Relaxed crystal structures

Zn2SiS4 (I-42m), relaxed in HSE06:
{"group": "I-42m", "cell": {"a": 5.524, "c": 9.674}, "sites": [["Zn", "4d", 0, 0.5, 0.25], ["Si", "2a", 0, 0, 0], ["S", "8i", 0.2324, 0.2324, 0.1146]]}

Cu2ZnSiSeS3 (Cm), relaxed in HSE06:
{"group": "Cm", "cell": {"a": 7.558, "b": 7.49, "c": 6.554, "beta": 124.85}, "sites": [["Cu", "4b", 0, 0.235, 0], ["Zn", "2a", 0.495, 0, 0.482], ["Si", "2a", 0.9844, 0, 0.4827], ["Se", "2a", 0.3516, 0, 0.7384], ["S", "2a", 0.8763, 0, 0.7225], ["S", "4b", 0.3704, 0.2691, 0.2445]]}

Cu2ZnSiSeS3 (Pc), relaxed in HSE06:
{"group": "Pn", "cell": {"a": 7.542, "b": 6.466, "c": 6.266, "beta": 90.02}, "sites": [["Cu", "2a", 0.25, 0.3363, 0], ["Zn", "2a", 0.7258, 0.3288, -0.0077], ["Cu", "2a", -0.014, 0.8316, -0.0073], ["Si", "2a", 0.4857, 0.828, -0.0254], ["S", "2a", 0.2216, 0.3272, 0.3667], ["S", "2a", 0.7502, 0.3274, 0.3685], ["S", "2a", -0.0171, 0.8588, 0.3625], ["Se", "2a", 0.4912, 0.823, 0.3377]]}

Ag2ZnSiSe4 (I-4), relaxed in HSE06:
{"group": "I-4", "cell": {"a": 5.992, "c": 10.875}, "sites": [["Ag", "2a", 0, 0, 0], ["Ag", "2c", 0, 0.5, 0.25], ["Zn", "2b", 0, 0, 0.5], ["Si", "2d", 0, 0.5, 0.75], ["Se", "8g", 0.2088, 0.266, 0.6303]]}

ZnBeSi2N4 (I-4), relaxed in HSE06:
{"group": "I-4", "cell": {"a": 4.238, "c": 8.244}, "sites": [["Zn", "2a", 0, 0, 0], ["Be", "2c", 0, 0.5, 0.25], ["Si", "2b", 0, 0, 0.5], ["Si", "2d", 0, 0.5, 0.75], ["N", "8g", 0.2187, 0.2308, 0.6338]]}

ZnBeSi2N4 (Pc), relaxed in HSE06:
{"group": "Pn", "cell": {"a": 6, "b": 5.113, "c": 4.839, "beta": 90.02}, "sites": [["Zn", "2a", 0.625, 0.8338, 0], ["Be", "2a", 0.873, 0.3406, 0.0023], ["Si", "2a", 0.1259, 0.8204, 0.0008], ["Si", "2a", 0.3752, 0.3354, 0.0005], ["N", "2a", 0.1211, 0.792, 0.3613], ["N", "2a", 0.3994, 0.3426, 0.3607], ["N", "2a", 0.6332, 0.8462, 0.4184], ["N", "2a", 0.8508, 0.3506, 0.3673]]}

Cu2ZnSiSe2S2 (C2), relaxed in HSE06:
{"group": "C2", "cell": {"a": 12.122, "b": 5.388, "c": 5.395, "beta": 115.9}, "sites": [["Cu", "4c", 0.2501, 0, 0.2797], ["Zn", "2a", 0, 0.4925, 0], ["Si", "2b", 0, 0.015, 0.5], ["Se", "4c", 0.1261, 0.7704, 0.8593], ["S", "4c", 0.1182, 0.2366, 0.3852]]}

Cu2ZnSiSe2S2 (Pc), relaxed in HSE06:
{"group": "Pn", "cell": {"a": 7.615, "b": 6.599, "c": 6.337, "beta": 90.13}, "sites": [["Cu", "2a", 0.255, 0.3457, 0.005], ["Zn", "2a", 0.7509, 0.3319, -0.0067], ["Cu", "2a", 0.0048, 0.8311, -0.0291], ["Si", "2a", 0.5043, 0.8187, -0.0244], ["S", "2a", 0.2389, 0.3312, 0.3667], ["S", "2a", 0.7696, 0.3302, 0.3665], ["Se", "2a", -0.002, 0.8551, 0.3569], ["Se", "2a", 0.5094, 0.823, 0.3356]]}

Zn2SiSe4 (I-42m), relaxed in HSE06:
{"group": "I-42m", "cell": {"a": 5.762, "c": 10.257}, "sites": [["Zn", "4d", 0, 0.5, 0.25], ["Si", "2a", 0, 0, 0], ["Se", "8i", 0.2412, 0.2412, 0.1128]]}

Ag2ZnSiSe4 (Pc), relaxed in HSE06:
{"group": "Pn", "cell": {"a": 8.345, "b": 6.952, "c": 6.758, "beta": 90.32}, "sites": [["Ag", "2a", 0.25, 0.3253, 0], ["Zn", "2a", 0.7407, 0.3135, -0.0123], ["Ag", "2a", -0.0024, 0.8523, -0.0148], ["Si", "2a", 0.4951, 0.8171, -0.0151], ["Se", "2a", 0.2223, 0.3406, 0.3878], ["Se", "2a", 0.7684, 0.3168, 0.355], ["Se", "2a", 0.0043, 0.8704, 0.3792], ["Se", "2a", 0.4851, 0.8002, 0.3228]]}
